Relaxed structures from a DFT study of an adlayer of NH on Al/Ni-terminated NiAl(110)

They can include metastable forms and reference structures, such as a clean host or a free molecule. Learned potentials proposed many of the starting structures, and made any amorphous part.

A slab (Al32H8N8Ni32), relaxed in rev-vdW-DF2 with the first 32 atoms held:
80
Lattice="9.9787 0 0 -3.3262 9.408 0 0 0 22.5" pbc="T T F"
Ni 0 0 6
Al 2.495 0 6
Ni 4.989 0 6
Al 7.484 0 6
Al -0.832 2.352 6
Ni 1.663 2.352 6
Al 4.158 2.352 6
Ni 6.652 2.352 6
Ni -1.663 4.704 6
Al 0.832 4.704 6
Ni 3.326 4.704 6
Al 5.821 4.704 6
Al -2.495 7.056 6
Ni 0 7.056 6
Al 2.495 7.056 6
Ni 4.989 7.056 6
Al 0.832 1.176 8.037
Ni 3.326 1.176 8.037
Al 5.821 1.176 8.037
Ni 8.316 1.176 8.037
Ni 0 3.528 8.037
Al 2.495 3.528 8.037
Ni 4.989 3.528 8.037
Al 7.484 3.528 8.037
Al -0.832 5.88 8.037
Ni 1.663 5.88 8.037
Al 4.158 5.88 8.037
Ni 6.653 5.88 8.037
Ni -1.663 8.232 8.037
Al 0.832 8.232 8.037
Ni 3.326 8.232 8.037
Al 5.821 8.232 8.037
Al 4.18 2.343 9.969
Al 0.834 4.731 9.979
Al 5.836 4.686 9.969
Al 2.471 7.045 9.979
Al 2.5 0.002 10.063
Ni 4.98 0.029 10.117
Al -0.808 2.331 10.059
Ni 1.67 2.417 10.113
Ni 3.375 4.669 10.131
Ni 8.285 4.702 10.117
Ni 4.931 7.028 10.113
Al 7.484 7.05 10.063
Ni -3.301 9.39 10.088
Al 4.185 9.392 10.058
Ni 6.73 2.297 10.151
Ni 0.009 7.05 10.199
Ni 5.07 3.47 11.8
Ni 3.526 1.21 11.896
Ni 0.144 3.544 11.86
Ni 6.687 5.679 11.896
Ni 1.628 5.905 11.864
Ni 3.36 8.091 11.86
Ni 8.472 1.065 12.007
Ni -1.779 8.314 11.99
Al 0.991 1.311 12.259
Al 5.748 8.036 12.259
Al 5.898 1.089 12.436
Al 7.592 3.483 12.434
Al 2.604 3.55 12.39
Al 4.174 5.77 12.39
Al -0.833 5.933 12.369
Al 0.781 8.215 12.369
N -3.322 9.405 13.135
N 2.388 1.958 13.325
N -0.946 4.332 13.293
N 2.699 5.148 13.343
N 5.604 6.504 13.325
N 2.254 8.854 13.294
N 7.262 1.921 13.369
N -0.619 7.494 13.366
H -3.312 9.398 14.165
H 7.532 1.731 14.338
H 2.641 1.765 14.296
H -0.655 4.16 14.26
H 2.42 5.346 14.306
H 5.87 6.329 14.296
H -0.854 7.66 14.348
H 2.513 8.637 14.26

A slab (Al32H8N8Ni32), relaxed in rev-vdW-DF2 with the first 32 atoms held:
80
Lattice="9.9787 0 0 -3.3262 9.408 0 0 0 22.5" pbc="T T F"
Ni 0 0 6
Al 2.495 0 6
Ni 4.989 0 6
Al 7.484 0 6
Al -0.832 2.352 6
Ni 1.663 2.352 6
Al 4.158 2.352 6
Ni 6.652 2.352 6
Ni -1.663 4.704 6
Al 0.832 4.704 6
Ni 3.326 4.704 6
Al 5.821 4.704 6
Al -2.495 7.056 6
Ni 0 7.056 6
Al 2.495 7.056 6
Ni 4.989 7.056 6
Al 0.832 1.176 8.037
Ni 3.326 1.176 8.037
Al 5.821 1.176 8.037
Ni 8.316 1.176 8.037
Ni 0 3.528 8.037
Al 2.495 3.528 8.037
Ni 4.989 3.528 8.037
Al 7.484 3.528 8.037
Al -0.832 5.88 8.037
Ni 1.663 5.88 8.037
Al 4.158 5.88 8.037
Ni 6.653 5.88 8.037
Ni -1.663 8.232 8.037
Al 0.832 8.232 8.037
Ni 3.326 8.232 8.037
Al 5.821 8.232 8.037
Al -0.817 2.357 9.99
Al 4.157 2.353 9.984
Al 5.786 4.703 10.026
Al 2.48 7.044 9.99
Al -2.5 7.075 10.02
Al 4.155 9.406 9.999
Al 2.471 0.031 10.075
Ni 4.983 0.023 10.094
Ni 6.617 2.319 10.091
Ni 1.676 2.389 10.137
Al 0.81 4.734 10.058
Ni 3.326 4.683 10.129
Ni 8.26 4.7 10.1
Ni -0.003 7.126 10.123
Ni 4.975 7.075 10.129
Ni 6.643 9.371 10.203
Ni 8.278 1.268 11.819
Ni 3.225 8.218 11.838
Ni 3.284 1.36 11.898
Ni 4.864 3.526 11.89
Ni -0.199 3.595 11.943
Ni 6.695 5.855 11.885
Ni 1.596 6.037 11.921
Ni -1.703 8.217 11.983
Al 7.418 3.572 12.218
Al -0.885 5.839 12.153
Al 0.779 1.235 12.342
Al 4.161 5.922 12.334
Al 2.395 3.621 12.442
Al 0.793 8.326 12.372
Al 5.952 1.181 12.75
Al 5.643 8.372 12.684
N 7.43 0.027 13.23
N 4.319 0.507 13.327
N 0.952 2.812 13.32
N 2.737 5.244 13.308
N 5.587 6.606 13.314
N -0.469 7.251 13.27
N 6.085 2.95 13.356
N -2.777 9.127 13.37
H 7.452 0.01 14.261
H 3.938 0.693 14.26
H 0.689 2.93 14.302
H 5.813 3.297 14.278
H 2.489 5.485 14.271
H 5.825 6.344 14.276
H -0.709 7.348 14.263
H -2.406 8.966 14.31

A slab (Al32H8N8Ni32), relaxed in rev-vdW-DF2 with the first 32 atoms held:
80
Lattice="9.9787 0 0 -3.3262 9.408 0 0 0 22.5" pbc="T T F"
Ni 0 0 6
Al 2.495 0 6
Ni 4.989 0 6
Al 7.484 0 6
Al -0.832 2.352 6
Ni 1.663 2.352 6
Al 4.158 2.352 6
Ni 6.652 2.352 6
Ni -1.663 4.704 6
Al 0.832 4.704 6
Ni 3.326 4.704 6
Al 5.821 4.704 6
Al -2.495 7.056 6
Ni 0 7.056 6
Al 2.495 7.056 6
Ni 4.989 7.056 6
Al 0.832 1.176 8.037
Ni 3.326 1.176 8.037
Al 5.821 1.176 8.037
Ni 8.316 1.176 8.037
Ni 0 3.528 8.037
Al 2.495 3.528 8.037
Ni 4.989 3.528 8.037
Al 7.484 3.528 8.037
Al -0.832 5.88 8.037
Ni 1.663 5.88 8.037
Al 4.158 5.88 8.037
Ni 6.653 5.88 8.037
Ni -1.663 8.232 8.037
Al 0.832 8.232 8.037
Ni 3.326 8.232 8.037
Al 5.821 8.232 8.037
Al 2.483 0.024 10.035
Al 7.484 0 10.013
Al 4.129 2.345 9.99
Al -0.832 2.357 10.03
Al 5.806 4.697 9.998
Al -2.483 7.07 9.985
Al 2.507 7.061 10.002
Ni 5.04 0.001 10.092
Ni 6.62 2.372 10.101
Al 0.814 4.704 10.067
Ni 3.309 4.74 10.133
Ni 4.988 7.028 10.117
Ni 0.01 7.083 10.116
Ni 9.937 0.017 10.15
Ni 1.648 2.373 10.174
Ni 8.294 4.628 10.174
Ni 4.898 3.481 11.847
Ni 6.655 5.945 11.805
Ni 8.338 1.152 11.874
Ni 3.303 1.261 11.913
Ni 1.604 6.029 11.921
Ni -1.568 8.126 11.926
Ni 3.258 8.276 11.879
Ni -0.065 3.517 11.996
Al -0.82 5.911 12.213
Al 0.82 8.261 12.234
Al 0.817 1.07 12.331
Al 5.8 1.206 12.355
Al 2.472 3.572 12.393
Al 5.833 8.242 12.359
Al 7.333 3.696 12.712
Al 4.272 5.849 12.69
N 5.771 4.733 13.214
N 4.402 0.37 13.303
N 7.239 1.922 13.309
N 1.155 2.598 13.295
N 2.66 5.173 13.33
N 4.392 7.602 13.329
N -2.689 8.901 13.328
N -1.1 4.511 13.395
H 5.768 4.74 14.246
H 4.143 0.542 14.278
H 7.511 1.634 14.255
H 0.915 2.737 14.283
H -0.688 4.374 14.322
H 2.324 5.335 14.284
H 4.101 7.901 14.264
H -2.475 8.724 14.313

A slab (Al32H10N10Ni32), relaxed in rev-vdW-DF2 with the first 32 atoms held:
84
Lattice="9.9787 0 0 -3.3262 9.408 0 0 0 22.5" pbc="T T F"
Ni 0 0 6
Al 2.495 0 6
Ni 4.989 0 6
Al 7.484 0 6
Al -0.832 2.352 6
Ni 1.663 2.352 6
Al 4.158 2.352 6
Ni 6.652 2.352 6
Ni -1.663 4.704 6
Al 0.832 4.704 6
Ni 3.326 4.704 6
Al 5.821 4.704 6
Al -2.495 7.056 6
Ni 0 7.056 6
Al 2.495 7.056 6
Ni 4.989 7.056 6
Al 0.832 1.176 8.037
Ni 3.326 1.176 8.037
Al 5.821 1.176 8.037
Ni 8.316 1.176 8.037
Ni 0 3.528 8.037
Al 2.495 3.528 8.037
Ni 4.989 3.528 8.037
Al 7.484 3.528 8.037
Al -0.832 5.88 8.037
Ni 1.663 5.88 8.037
Al 4.158 5.88 8.037
Ni 6.653 5.88 8.037
Ni -1.663 8.232 8.037
Al 0.832 8.232 8.037
Ni 3.326 8.232 8.037
Al 5.821 8.232 8.037
Al -2.491 7.061 9.93
Al 2.503 0.012 10.017
Al 7.487 0.018 10.037
Al 4.137 2.322 9.973
Al 9.15 2.337 10.033
Al 0.848 4.712 10.037
Al 2.481 7.053 10.033
Ni 1.644 2.365 10.145
Al 5.83 4.716 10.053
Ni 8.298 4.697 10.098
Ni 4.989 7.037 10.098
Ni 1.682 9.394 10.145
Ni 6.713 2.38 10.162
Ni 3.333 4.77 10.162
Ni 0.007 6.995 10.175
Ni 6.594 9.394 10.175
Ni 4.896 3.395 11.816
Ni -1.688 8.196 11.783
Ni -0.009 3.543 11.862
Ni 6.785 6.067 11.891
Ni 3.345 8.228 11.863
Ni 3.334 1.186 11.964
Ni 8.33 1.182 11.987
Ni 1.665 5.895 11.987
Al 5.832 1.137 12.283
Al 0.863 1.163 12.29
Al 2.455 3.524 12.282
Al 0.81 8.256 12.29
Al 7.341 3.614 12.531
Al 4.288 5.773 12.531
Al -0.908 6.06 12.822
Al 6.017 8.219 12.825
N 5.818 4.699 13.023
N 4.527 0.342 13.308
N 2.141 2.029 13.308
N 7.106 1.953 13.322
N -1.076 4.291 13.312
N 2.8 4.997 13.322
N 4.406 7.471 13.313
N 9.522 0.532 13.415
N 0.655 6.802 13.414
N -2.377 7.221 13.362
H 5.847 4.74 14.056
H -0.746 3.93 14.213
H 3.954 7.662 14.214
H 4.285 0.515 14.287
H 9.294 0.931 14.328
H 7.342 1.681 14.28
H 2.385 1.859 14.287
H 2.464 5.13 14.28
H 1.106 6.719 14.327
H -2.358 7.244 14.392

A slab (Al32H10N10Ni32), relaxed in rev-vdW-DF2 with the first 32 atoms held:
84
Lattice="9.9787 0 0 -3.3262 9.408 0 0 0 22.5" pbc="T T F"
Ni 0 0 6
Al 2.495 0 6
Ni 4.989 0 6
Al 7.484 0 6
Al -0.832 2.352 6
Ni 1.663 2.352 6
Al 4.158 2.352 6
Ni 6.652 2.352 6
Ni -1.663 4.704 6
Al 0.832 4.704 6
Ni 3.326 4.704 6
Al 5.821 4.704 6
Al -2.495 7.056 6
Ni 0 7.056 6
Al 2.495 7.056 6
Ni 4.989 7.056 6
Al 0.832 1.176 8.037
Ni 3.326 1.176 8.037
Al 5.821 1.176 8.037
Ni 8.316 1.176 8.037
Ni 0 3.528 8.037
Al 2.495 3.528 8.037
Ni 4.989 3.528 8.037
Al 7.484 3.528 8.037
Al -0.832 5.88 8.037
Ni 1.663 5.88 8.037
Al 4.158 5.88 8.037
Ni 6.653 5.88 8.037
Ni -1.663 8.232 8.037
Al 0.832 8.232 8.037
Ni 3.326 8.232 8.037
Al 5.821 8.232 8.037
Al 5.841 4.658 9.932
Al 4.178 9.362 9.932
Al 2.468 0.04 10.038
Al 0.805 4.743 10.039
Ni 5.003 0.071 10.108
Ni 6.617 2.311 10.073
Al 9.113 2.346 10.073
Ni 1.615 2.399 10.052
Al 4.112 2.396 10.085
Ni 3.34 4.776 10.11
Ni 4.953 7.015 10.071
Ni -0.048 7.102 10.05
Al 2.45 7.099 10.085
Al 7.451 7.05 10.073
Ni -1.648 4.703 10.223
Ni -3.311 9.406 10.223
Ni 8.106 1.095 11.822
Ni 6.442 5.799 11.821
Ni 4.977 3.749 11.901
Ni -1.633 8.209 11.949
Ni 3.315 8.453 11.9
Ni 3.049 1.316 11.975
Ni 0.03 3.505 11.95
Ni 1.386 6.019 11.975
Al 2.505 3.698 12.154
Al 0.842 8.402 12.152
Al 5.656 1.389 12.36
Al 3.991 6.093 12.361
Al 0.295 1.008 12.834
Al -1.369 5.712 12.832
N 1.543 2.363 13.063
N -0.121 7.066 13.06
N 4.307 0.467 13.273
N 2.643 5.172 13.274
Al 7.81 2.865 13.422
N 5.976 2.957 13.428
Al 6.147 7.569 13.421
N 4.313 7.661 13.427
N -0.865 4.126 13.598
N -2.527 8.83 13.597
N 8.637 1.278 13.764
N 6.974 5.982 13.763
H 1.636 2.555 14.077
H -0.028 7.26 14.073
H 8.208 0.493 14.256
H 4.06 0.574 14.261
H 5.431 3.031 14.294
H 6.543 5.197 14.254
H 2.395 5.278 14.262
H 3.768 7.736 14.294
H -0.199 4.04 14.368
H -1.861 8.743 14.367

A slab (Al32H10N10Ni32), relaxed in rev-vdW-DF2 with the first 32 atoms held:
84
Lattice="9.9787 0 0 -3.3262 9.408 0 0 0 22.5" pbc="T T F"
Ni 0 0 6
Al 2.495 0 6
Ni 4.989 0 6
Al 7.484 0 6
Al -0.832 2.352 6
Ni 1.663 2.352 6
Al 4.158 2.352 6
Ni 6.652 2.352 6
Ni -1.663 4.704 6
Al 0.832 4.704 6
Ni 3.326 4.704 6
Al 5.821 4.704 6
Al -2.495 7.056 6
Ni 0 7.056 6
Al 2.495 7.056 6
Ni 4.989 7.056 6
Al 0.832 1.176 8.037
Ni 3.326 1.176 8.037
Al 5.821 1.176 8.037
Ni 8.316 1.176 8.037
Ni 0 3.528 8.037
Al 2.495 3.528 8.037
Ni 4.989 3.528 8.037
Al 7.484 3.528 8.037
Al -0.832 5.88 8.037
Ni 1.663 5.88 8.037
Al 4.158 5.88 8.037
Ni 6.653 5.88 8.037
Ni -1.663 8.232 8.037
Al 0.832 8.232 8.037
Ni 3.326 8.232 8.037
Al 5.821 8.232 8.037
Al -2.486 7.079 9.928
Al 2.48 0.025 9.989
Al 7.481 0.011 10.027
Al 4.123 2.331 9.952
Al 2.483 7.053 10.021
Ni 1.619 2.388 10.117
Al 9.125 2.36 10.067
Al 0.821 4.729 10.067
Al 5.82 4.71 10.062
Ni 3.306 4.774 10.14
Ni 4.988 7.03 10.092
Ni 1.693 9.376 10.108
Ni 9.898 0.015 10.164
Ni 6.67 2.369 10.153
Ni 8.316 4.694 10.164
Ni 0.003 7.043 10.183
Ni 4.824 3.344 11.844
Ni -1.708 8.273 11.796
Ni 3.21 1.255 11.876
Ni 6.76 6.123 11.876
Ni 3.272 8.268 11.856
Ni 8.254 1.164 11.979
Ni -0.079 3.595 11.955
Ni 1.657 5.961 11.98
Al 0.803 1.15 12.328
Al 5.742 1.131 12.318
Al 2.475 3.567 12.293
Al 0.752 8.338 12.327
Al 7.311 3.623 12.507
Al 4.276 5.824 12.458
Al -0.929 6.099 12.806
Al 5.96 8.199 12.819
N 5.788 4.72 12.942
N 1.167 2.708 13.231
N 4.311 0.497 13.309
N 7.042 1.966 13.311
N 2.823 5.062 13.291
N -2.402 7.246 13.347
N 4.338 7.495 13.291
N 9.436 0.491 13.408
N -1.2 4.373 13.379
N 0.636 6.849 13.411
H 5.8 4.764 13.976
H 0.951 2.866 14.22
H 2.501 5.22 14.249
H 3.897 7.634 14.206
H 4.05 0.682 14.28
H 9.181 0.892 14.311
H 7.288 1.716 14.274
H -0.858 4.019 14.277
H 1.072 6.749 14.33
H -2.389 7.251 14.377

A slab (Al32H12N12Ni32), relaxed in rev-vdW-DF2 with the first 32 atoms held:
88
Lattice="9.9787 0 0 -3.3262 9.408 0 0 0 22.5" pbc="T T F"
Ni 0 0 6
Al 2.495 0 6
Ni 4.989 0 6
Al 7.484 0 6
Al -0.832 2.352 6
Ni 1.663 2.352 6
Al 4.158 2.352 6
Ni 6.652 2.352 6
Ni -1.663 4.704 6
Al 0.832 4.704 6
Ni 3.326 4.704 6
Al 5.821 4.704 6
Al -2.495 7.056 6
Ni 0 7.056 6
Al 2.495 7.056 6
Ni 4.989 7.056 6
Al 0.832 1.176 8.037
Ni 3.326 1.176 8.037
Al 5.821 1.176 8.037
Ni 8.316 1.176 8.037
Ni 0 3.528 8.037
Al 2.495 3.528 8.037
Ni 4.989 3.528 8.037
Al 7.484 3.528 8.037
Al -0.832 5.88 8.037
Ni 1.663 5.88 8.037
Al 4.158 5.88 8.037
Ni 6.653 5.88 8.037
Ni -1.663 8.232 8.037
Al 0.832 8.232 8.037
Ni 3.326 8.232 8.037
Al 5.821 8.232 8.037
Al -0.832 2.352 9.905
Al 2.494 7.057 9.904
Al 2.494 0.001 10.048
Al 4.153 2.355 10.049
Al 5.82 4.705 10.047
Al 7.48 7.06 10.049
Ni 4.979 0.038 10.143
Ni 1.696 2.342 10.148
Ni 6.612 2.348 10.142
Ni -1.672 4.744 10.141
Al 0.838 4.7 10.053
Ni 3.346 4.676 10.148
Ni 5.022 7.046 10.148
Ni -0.039 7.053 10.143
Ni -3.305 9.38 10.149
Al 4.164 9.404 10.053
Ni 8.532 1.353 11.89
Ni -0.095 3.266 11.89
Ni 1.881 6.056 11.889
Ni 3.234 7.969 11.889
Ni 3.314 1.177 11.954
Ni 4.98 3.543 11.953
Ni 6.635 5.883 11.953
Ni -1.668 8.244 11.954
Al 7.51 3.51 12.335
Al 0.862 8.211 12.346
Al 5.978 1.066 12.374
Al 2.44 3.567 12.393
Al -0.675 5.77 12.375
Al 5.766 8.27 12.394
N 0.884 4.668 12.811
N 4.21 9.371 12.811
Al 0.721 1.255 13.121
Al 4.048 5.958 13.123
N 6.175 2.671 13.249
N 7.856 5.049 13.249
N 4.533 0.345 13.254
N -0.477 7.373 13.254
N 2.308 2.01 13.417
N -0.753 2.296 13.431
N 3.862 4.21 13.421
N 5.633 6.716 13.422
N 2.573 7.001 13.429
N -2.789 8.914 13.418
H 0.886 4.668 13.845
H 4.21 9.37 13.845
H 4.24 0.555 14.21
H 5.887 2.88 14.208
H 7.562 5.251 14.207
H -0.772 7.58 14.21
H 2.844 1.934 14.283
H 8.724 2.646 14.252
H 4.12 3.729 14.284
H 6.173 6.633 14.285
H 2.078 7.351 14.254
H -2.535 8.434 14.282

A slab (Al32H12N12Ni32), relaxed in rev-vdW-DF2 with the first 32 atoms held:
88
Lattice="9.9787 0 0 -3.3262 9.408 0 0 0 22.5" pbc="T T F"
Ni 0 0 6
Al 2.495 0 6
Ni 4.989 0 6
Al 7.484 0 6
Al -0.832 2.352 6
Ni 1.663 2.352 6
Al 4.158 2.352 6
Ni 6.652 2.352 6
Ni -1.663 4.704 6
Al 0.832 4.704 6
Ni 3.326 4.704 6
Al 5.821 4.704 6
Al -2.495 7.056 6
Ni 0 7.056 6
Al 2.495 7.056 6
Ni 4.989 7.056 6
Al 0.832 1.176 8.037
Ni 3.326 1.176 8.037
Al 5.821 1.176 8.037
Ni 8.316 1.176 8.037
Ni 0 3.528 8.037
Al 2.495 3.528 8.037
Ni 4.989 3.528 8.037
Al 7.484 3.528 8.037
Al -0.832 5.88 8.037
Ni 1.663 5.88 8.037
Al 4.158 5.88 8.037
Ni 6.653 5.88 8.037
Ni -1.663 8.232 8.037
Al 0.832 8.232 8.037
Ni 3.326 8.232 8.037
Al 5.821 8.232 8.037
Al -0.831 2.351 9.88
Al 2.496 7.056 9.879
Al 7.484 0 10.032
Al 0.832 4.704 10.033
Al 2.495 -0.001 10.051
Al 4.158 2.352 10.067
Al 5.822 4.704 10.051
Al -2.494 7.056 10.067
Ni 4.963 0.028 10.164
Ni 1.7 2.336 10.164
Ni 6.617 2.368 10.163
Ni 3.354 4.675 10.164
Ni 8.289 4.732 10.163
Ni 5.026 7.04 10.164
Ni -0.035 7.072 10.164
Ni -3.299 9.379 10.164
Ni 8.455 1.372 11.835
Ni -0.139 3.331 11.834
Ni 1.803 6.077 11.835
Ni 3.187 8.035 11.834
Ni 3.312 1.153 11.971
Ni 5.006 3.549 11.971
Ni 6.638 5.857 11.971
Ni -1.647 8.253 11.971
Al 5.913 1.111 12.373
Al 2.404 3.592 12.372
Al -0.739 5.815 12.373
Al 5.73 8.296 12.374
N 7.484 -0.001 12.776
Al 0.7 1.27 12.78
Al 7.618 3.434 12.781
N 0.833 4.704 12.776
Al 4.026 5.974 12.78
Al 0.966 8.138 12.782
N 4.5 0.421 13.354
N 2.224 2.03 13.353
N -0.831 2.351 13.375
N 6.094 2.673 13.354
N 3.817 4.283 13.353
N 7.827 5.124 13.354
N 5.55 6.734 13.354
N 2.495 7.055 13.375
N -0.559 7.377 13.354
N -2.836 8.987 13.353
H 7.484 0 13.81
H 0.833 4.703 13.81
H 4.238 0.782 14.273
H 2.652 1.903 14.271
H 5.667 2.8 14.273
H 4.078 3.923 14.272
H 7.566 5.485 14.273
H 5.977 6.607 14.273
H -0.986 7.503 14.273
H -2.574 8.628 14.273
H -0.832 2.35 14.403
H 2.496 7.054 14.404

A slab (Al32H13N13Ni32), relaxed in rev-vdW-DF2 with the first 32 atoms held:
90
Lattice="9.9787 0 0 -3.3262 9.408 0 0 0 22.5" pbc="T T F"
Ni 0 0 6
Al 2.495 0 6
Ni 4.989 0 6
Al 7.484 0 6
Al -0.832 2.352 6
Ni 1.663 2.352 6
Al 4.158 2.352 6
Ni 6.652 2.352 6
Ni -1.663 4.704 6
Al 0.832 4.704 6
Ni 3.326 4.704 6
Al 5.821 4.704 6
Al -2.495 7.056 6
Ni 0 7.056 6
Al 2.495 7.056 6
Ni 4.989 7.056 6
Al 0.832 1.176 8.037
Ni 3.326 1.176 8.037
Al 5.821 1.176 8.037
Ni 8.316 1.176 8.037
Ni 0 3.528 8.037
Al 2.495 3.528 8.037
Ni 4.989 3.528 8.037
Al 7.484 3.528 8.037
Al -0.832 5.88 8.037
Ni 1.663 5.88 8.037
Al 4.158 5.88 8.037
Ni 6.653 5.88 8.037
Ni -1.663 8.232 8.037
Al 0.832 8.232 8.037
Ni 3.326 8.232 8.037
Al 5.821 8.232 8.037
Ni 8.176 4.693 9.931
Al 2.576 7 9.917
Ni 0.077 7.077 9.864
Ni 9.954 0.046 10.024
Al -0.783 2.422 10.032
Al -2.435 7.094 10.035
Al 7.485 0.002 10.064
Al 4.125 2.26 10.097
Ni 6.637 2.347 10.143
Ni 3.348 4.635 10.091
Al 5.784 4.713 10.121
Ni 5.092 7.086 10.088
Al -0.815 9.383 10.092
Ni 1.697 9.38 10.135
Al 0.877 4.622 10.238
Ni 1.677 2.254 10.319
H -0.867 5.442 11.577
Ni 1.316 6.505 11.807
Ni 8.394 1.421 11.929
Ni 4.838 3.464 11.95
Ni -1.04 7.843 11.886
Ni 3.054 8.063 11.909
N 0.041 5.103 11.976
Ni 6.837 5.934 11.968
Ni 3.572 0.824 12.134
Al 7.433 3.634 12.303
Al 5.676 8.158 12.273
Al 3.819 5.775 12.365
Al 1.06 0.763 12.463
Al 5.989 1.015 12.464
Ni -0.033 3.232 12.528
N -2.557 8.399 12.941
N 4.241 9.298 12.856
N 5.349 6.523 13.099
N 6.121 2.707 13.202
N -0.381 1.627 13.285
Al 2.205 3.252 13.432
N 3.71 4.226 13.385
N 2.434 6.894 13.351
N 7.788 5.045 13.517
N 2.39 1.455 13.572
N 4.779 0.314 13.726
Al 0.961 7.989 13.743
Al -0.402 5.432 13.855
H -2.43 8.099 13.915
H 4.216 9.266 13.89
H 5.586 6.37 14.087
H 5.87 2.882 14.182
H 4.261 4.26 14.25
H 2.792 6.503 14.234
H 9.29 1.616 14.267
N 0.69 3.954 14.27
H 7.118 5.037 14.293
H 2.573 0.946 14.439
H 4.502 0.978 14.451
N -0.125 6.997 14.777
H 0.382 3.348 15.04
H -0.92 7.39 15.282

A slab (Al32H13N13Ni32), relaxed in rev-vdW-DF2 with the first 32 atoms held:
90
Lattice="9.9787 0 0 -3.3262 9.408 0 0 0 22.5" pbc="T T F"
Ni 0 0 6
Al 2.495 0 6
Ni 4.989 0 6
Al 7.484 0 6
Al -0.832 2.352 6
Ni 1.663 2.352 6
Al 4.158 2.352 6
Ni 6.652 2.352 6
Ni -1.663 4.704 6
Al 0.832 4.704 6
Ni 3.326 4.704 6
Al 5.821 4.704 6
Al -2.495 7.056 6
Ni 0 7.056 6
Al 2.495 7.056 6
Ni 4.989 7.056 6
Al 0.832 1.176 8.037
Ni 3.326 1.176 8.037
Al 5.821 1.176 8.037
Ni 8.316 1.176 8.037
Ni 0 3.528 8.037
Al 2.495 3.528 8.037
Ni 4.989 3.528 8.037
Al 7.484 3.528 8.037
Al -0.832 5.88 8.037
Ni 1.663 5.88 8.037
Al 4.158 5.88 8.037
Ni 6.653 5.88 8.037
Ni -1.663 8.232 8.037
Al 0.832 8.232 8.037
Ni 3.326 8.232 8.037
Al 5.821 8.232 8.037
Al 7.48 0.002 9.935
Al 0.905 4.652 9.88
Al 9.107 2.299 10.044
Al 4.114 2.382 10.044
Al 2.531 7.111 10.044
Al 2.477 0.013 10.097
Ni 4.935 0.04 10.139
Ni 1.623 2.31 10.102
Ni 6.596 2.389 10.139
Ni 8.212 4.605 10.134
Al 5.803 4.716 10.097
Ni 3.353 4.755 10.102
Al 7.442 7.085 10.062
Ni 0.059 7.187 10.133
Ni 5 7.037 10.192
Ni -3.305 9.404 10.191
N -0.316 5.515 11.224
H -1.06 6.043 11.741
Ni 8.121 0.987 11.945
Ni 0.035 3.772 11.869
Ni 1.444 5.766 11.87
Ni 3.438 8.477 11.946
Ni 3.194 1.336 11.981
Ni 4.795 3.598 11.98
Ni 6.72 5.862 12.019
Ni -1.625 8.174 12.019
Al 5.714 1.251 12.291
Al 0.722 1.301 12.422
Al 4.003 5.942 12.422
Al 7.589 3.482 12.47
Al 0.909 8.148 12.47
N -0.832 2.364 12.882
N 2.482 7.051 12.884
Al 5.709 8.311 12.989
N 4.385 0.409 13.237
N 6.065 2.784 13.237
N 2.079 2.062 13.436
N 3.739 4.407 13.434
N 5.5 6.563 13.357
N -2.692 9.09 13.356
N 7.851 5.016 13.493
N -0.451 7.389 13.491
N 4.255 9.339 13.451
Al 1.963 3.904 13.579
Al -0.381 5.561 13.815
H -0.801 2.35 13.916
H 2.506 7.026 13.918
H 4.157 0.634 14.21
H 5.776 2.925 14.21
H 7.094 0.275 14.282
H 2.336 1.554 14.291
H 4.302 4.333 14.29
H 7.247 5.027 14.323
H 5.704 6.179 14.283
H -0.66 7.954 14.322
H -2.261 9.025 14.282
N 0.85 4.697 14.829
H 0.88 4.604 15.844

A slab (Al32H13N13Ni32), relaxed in rev-vdW-DF2 with the first 32 atoms held:
90
Lattice="9.9787 0 0 -3.3262 9.408 0 0 0 22.5" pbc="T T F"
Ni 0 0 6
Al 2.495 0 6
Ni 4.989 0 6
Al 7.484 0 6
Al -0.832 2.352 6
Ni 1.663 2.352 6
Al 4.158 2.352 6
Ni 6.652 2.352 6
Ni -1.663 4.704 6
Al 0.832 4.704 6
Ni 3.326 4.704 6
Al 5.821 4.704 6
Al -2.495 7.056 6
Ni 0 7.056 6
Al 2.495 7.056 6
Ni 4.989 7.056 6
Al 0.832 1.176 8.037
Ni 3.326 1.176 8.037
Al 5.821 1.176 8.037
Ni 8.316 1.176 8.037
Ni 0 3.528 8.037
Al 2.495 3.528 8.037
Ni 4.989 3.528 8.037
Al 7.484 3.528 8.037
Al -0.832 5.88 8.037
Ni 1.663 5.88 8.037
Al 4.158 5.88 8.037
Ni 6.653 5.88 8.037
Ni -1.663 8.232 8.037
Al 0.832 8.232 8.037
Ni 3.326 8.232 8.037
Al 5.821 8.232 8.037
Ni 8.176 4.695 9.932
Al 2.575 7.001 9.918
Ni 0.074 7.078 9.864
Ni 9.952 0.048 10.023
Al -0.786 2.424 10.032
Al -2.436 7.095 10.035
Al 7.484 0.004 10.064
Al 4.123 2.261 10.097
Ni 6.634 2.349 10.143
Ni 3.348 4.637 10.086
Al 5.783 4.714 10.122
Ni 5.091 7.089 10.087
Al -0.815 9.383 10.091
Ni 1.695 9.381 10.136
Al 0.876 4.624 10.241
Ni 1.672 2.253 10.306
H -0.866 5.447 11.58
Ni 1.315 6.511 11.807
Ni 8.388 1.427 11.929
Ni 4.832 3.466 11.95
Ni -1.044 7.845 11.886
Ni 3.054 8.067 11.909
N 0.042 5.108 11.98
Ni 6.835 5.938 11.968
Ni 3.569 0.825 12.135
Al 7.429 3.638 12.304
Al 5.672 8.16 12.274
Al 3.812 5.775 12.364
Al 1.059 0.764 12.458
Al 5.986 1.018 12.466
Ni -0.034 3.237 12.529
N -2.561 8.401 12.94
N 4.239 9.302 12.858
N 5.343 6.524 13.097
N 6.116 2.712 13.203
N -0.38 1.629 13.28
Al 2.2 3.251 13.448
N 3.704 4.228 13.386
N 2.433 6.903 13.351
N 7.786 5.048 13.517
N 2.386 1.454 13.573
N 4.776 0.318 13.727
Al 0.958 7.993 13.746
Al -0.404 5.435 13.858
H -2.436 8.104 13.916
H 4.213 9.271 13.892
H 5.581 6.371 14.084
H 5.864 2.886 14.182
H 4.261 4.263 14.248
H 2.801 6.519 14.233
H 9.296 1.614 14.263
N 0.682 3.954 14.277
H 7.115 5.041 14.294
H 2.567 0.938 14.438
H 4.497 0.983 14.45
N -0.127 7 14.78
H 0.364 3.347 15.043
H -0.926 7.395 15.278
